Relaxed structures: HfPdCuSi2

In HfPdCuSi2, every Cu atom was replaced by Co, Zn or Ag. Each began in the structure of HfPdCuSi2, and the atoms and the lattice relaxed within its symmetry.

HfPdCuSi2 (I-4m2), relaxed in optB88-vdW (VASP):
{"group": "I-4m2", "cell": {"a": 3.81, "c": 10.422}, "sites": [["Cu", "2d", 0, 0.5, 0.75], ["Hf", "2a", 0, 0, 0], ["Pd", "2c", 0, 0.5, 0.25], ["Si", "4e", 0, 0, 0.391]]}

HfPdCuSi2 (I-4m2), relaxed in LAK (VASP):
{"group": "I-4m2", "cell": {"a": 3.807, "c": 10.473}, "sites": [["Cu", "2d", 0, 0.5, 0.75], ["Hf", "2a", 0, 0, 0], ["Pd", "2c", 0, 0.5, 0.25], ["Si", "4e", 0, 0, 0.3921]]}

HfPdCuSi2 (I-4m2), relaxed in r2SCAN-L (VASP):
{"group": "I-4m2", "cell": {"a": 3.783, "c": 10.418}, "sites": [["Cu", "2d", 0, 0.5, 0.75], ["Hf", "2a", 0, 0, 0], ["Pd", "2c", 0, 0.5, 0.25], ["Si", "4e", 0, 0, 0.3917]]}

HfPdCuSi2 (I-4m2), relaxed in HSE06 (our DFT code):
{"group": "I-4m2", "cell": {"a": 3.79, "c": 10.349}, "sites": [["Cu", "2d", 0, 0.5, 0.75], ["Hf", "2a", 0, 0, 0], ["Pd", "2c", 0, 0.5, 0.25], ["Si", "4e", 0, 0, 0.3906]]}

HfPdCoSi2 (I-4m2), relaxed in r2SCAN (our DFT code):
{"group": "I-4m2", "cell": {"a": 3.777, "c": 10.029}, "sites": [["Co", "2d", 0, 0.5, 0.75], ["Hf", "2a", 0, 0, 0], ["Pd", "2c", 0, 0.5, 0.25], ["Si", "4e", 0, 0, 0.3865]]}

HfPdCoSi2 (I-4m2), relaxed in optB88-vdW (VASP):
{"group": "I-4m2", "cell": {"a": 3.814, "c": 10.049}, "sites": [["Co", "2d", 0, 0.5, 0.75], ["Hf", "2a", 0, 0, 0], ["Pd", "2c", 0, 0.5, 0.25], ["Si", "4e", 0, 0, 0.3867]]}

HfPdCoSi2 (I-4m2), relaxed in LAK (VASP):
{"group": "I-4m2", "cell": {"a": 3.802, "c": 10.134}, "sites": [["Co", "2d", 0, 0.5, 0.75], ["Hf", "2a", 0, 0, 0], ["Pd", "2c", 0, 0.5, 0.25], ["Si", "4e", 0, 0, 0.3881]]}

HfPdCoSi2 (I-4m2), relaxed in r2SCAN-L (VASP):
{"group": "I-4m2", "cell": {"a": 3.787, "c": 10.049}, "sites": [["Co", "2d", 0, 0.5, 0.75], ["Hf", "2a", 0, 0, 0], ["Pd", "2c", 0, 0.5, 0.25], ["Si", "4e", 0, 0, 0.3874]]}

HfPdCoSi2 (I-4m2), relaxed in HSE06 (our DFT code):
{"group": "I-4m2", "cell": {"a": 3.755, "c": 10.081}, "sites": [["Co", "2d", 0, 0.5, 0.75], ["Hf", "2a", 0, 0, 0], ["Pd", "2c", 0, 0.5, 0.25], ["Si", "4e", 0, 0, 0.3869]]}

HfPdZnSi2 (I-4m2), relaxed in PBEsol (our DFT code):
{"group": "I-4m2", "cell": {"a": 3.743, "c": 10.741}, "sites": [["Hf", "2a", 0, 0, 0], ["Pd", "2c", 0, 0.5, 0.25], ["Si", "4e", 0, 0, 0.3957], ["Zn", "2d", 0, 0.5, 0.75]]}

HfPdZnSi2 (I-4m2), relaxed in optB88-vdW (VASP):
{"group": "I-4m2", "cell": {"a": 3.79, "c": 10.883}, "sites": [["Hf", "2a", 0, 0, 0], ["Pd", "2c", 0, 0.5, 0.25], ["Si", "4e", 0, 0, 0.3965], ["Zn", "2d", 0, 0.5, 0.75]]}

HfPdZnSi2 (I-4m2), relaxed in LAK (VASP):
{"group": "I-4m2", "cell": {"a": 3.797, "c": 10.87}, "sites": [["Hf", "2a", 0, 0, 0], ["Pd", "2c", 0, 0.5, 0.25], ["Si", "4e", 0, 0, 0.3972], ["Zn", "2d", 0, 0.5, 0.75]]}

HfPdZnSi2 (I-4m2), relaxed in r2SCAN-L (VASP):
{"group": "I-4m2", "cell": {"a": 3.767, "c": 10.835}, "sites": [["Hf", "2a", 0, 0, 0], ["Pd", "2c", 0, 0.5, 0.25], ["Si", "4e", 0, 0, 0.3968], ["Zn", "2d", 0, 0.5, 0.75]]}

HfPdZnSi2 (I-4m2), relaxed in HSE06 (our DFT code):
{"group": "I-4m2", "cell": {"a": 3.774, "c": 10.769}, "sites": [["Hf", "2a", 0, 0, 0], ["Pd", "2c", 0, 0.5, 0.25], ["Si", "4e", 0, 0, 0.3961], ["Zn", "2d", 0, 0.5, 0.75]]}

HfPdAgSi2 (I-4m2), relaxed in PBEsol (our DFT code):
{"group": "I-4m2", "cell": {"a": 3.86, "c": 10.635}, "sites": [["Ag", "2d", 0, 0.5, 0.75], ["Hf", "2a", 0, 0, 0], ["Pd", "2c", 0, 0.5, 0.25], ["Si", "4e", 0, 0, 0.3944]]}

HfPdAgSi2 (I-4m2), relaxed in optB88-vdW (VASP):
{"group": "I-4m2", "cell": {"a": 3.907, "c": 10.758}, "sites": [["Ag", "2d", 0, 0.5, 0.75], ["Hf", "2a", 0, 0, 0], ["Pd", "2c", 0, 0.5, 0.25], ["Si", "4e", 0, 0, 0.3953]]}

HfPdAgSi2 (I-4m2), relaxed in LAK (VASP):
{"group": "I-4m2", "cell": {"a": 3.91, "c": 10.899}, "sites": [["Ag", "2d", 0, 0.5, 0.75], ["Hf", "2a", 0, 0, 0], ["Pd", "2c", 0, 0.5, 0.25], ["Si", "4e", 0, 0, 0.397]]}

HfPdAgSi2 (I-4m2), relaxed in r2SCAN-L (VASP):
{"group": "I-4m2", "cell": {"a": 3.88, "c": 10.798}, "sites": [["Ag", "2d", 0, 0.5, 0.75], ["Hf", "2a", 0, 0, 0], ["Pd", "2c", 0, 0.5, 0.25], ["Si", "4e", 0, 0, 0.3963]]}

HfPdAgSi2 (I-4m2), relaxed in HSE06 (our DFT code):
{"group": "I-4m2", "cell": {"a": 3.881, "c": 10.696}, "sites": [["Ag", "2d", 0, 0.5, 0.75], ["Hf", "2a", 0, 0, 0], ["Pd", "2c", 0, 0.5, 0.25], ["Si", "4e", 0, 0, 0.3948]]}

HfPdAgSi2 (I-4m2), held on the lattice of HfPdCuSi2, relaxed in r2SCAN (our DFT code):
{"group": "I-4m2", "cell": {"a": 3.778, "c": 10.362}, "sites": [["Ag", "2d", 0, 0.5, 0.75], ["Hf", "2a", 0, 0, 0], ["Pd", "2c", 0, 0.5, 0.25], ["Si", "4e", 0, 0, 0.395]]}

HfPdAgSi2 (I-4m2), held on the lattice of HfPdCuSi2, relaxed in PBEsol (our DFT code):
{"group": "I-4m2", "cell": {"a": 3.761, "c": 10.325}, "sites": [["Ag", "2d", 0, 0.5, 0.75], ["Hf", "2a", 0, 0, 0], ["Pd", "2c", 0, 0.5, 0.25], ["Si", "4e", 0, 0, 0.3947]]}

HfPdAgSi2 (I-4m2), held on the lattice of HfPdCuSi2, relaxed in optB88-vdW (VASP):
{"group": "I-4m2", "cell": {"a": 3.81, "c": 10.422}, "sites": [["Ag", "2d", 0, 0.5, 0.75], ["Hf", "2a", 0, 0, 0], ["Pd", "2c", 0, 0.5, 0.25], ["Si", "4e", 0, 0, 0.3952]]}

HfPdAgSi2 (I-4m2), held on the lattice of HfPdCuSi2, relaxed in LAK (VASP):
{"group": "I-4m2", "cell": {"a": 3.808, "c": 10.472}, "sites": [["Ag", "2d", 0, 0.5, 0.75], ["Hf", "2a", 0, 0, 0], ["Pd", "2c", 0, 0.5, 0.25], ["Si", "4e", 0, 0, 0.3963]]}

HfPdAgSi2 (I-4m2), held on the lattice of HfPdCuSi2, relaxed in r2SCAN-L (VASP):
{"group": "I-4m2", "cell": {"a": 3.783, "c": 10.417}, "sites": [["Ag", "2d", 0, 0.5, 0.75], ["Hf", "2a", 0, 0, 0], ["Pd", "2c", 0, 0.5, 0.25], ["Si", "4e", 0, 0, 0.396]]}

HfPdAgSi2 (I-4m2), held on the lattice of HfPdCuSi2, relaxed in HSE06 (our DFT code):
{"group": "I-4m2", "cell": {"a": 3.79, "c": 10.348}, "sites": [["Ag", "2d", 0, 0.5, 0.75], ["Hf", "2a", 0, 0, 0], ["Pd", "2c", 0, 0.5, 0.25], ["Si", "4e", 0, 0, 0.3946]]}
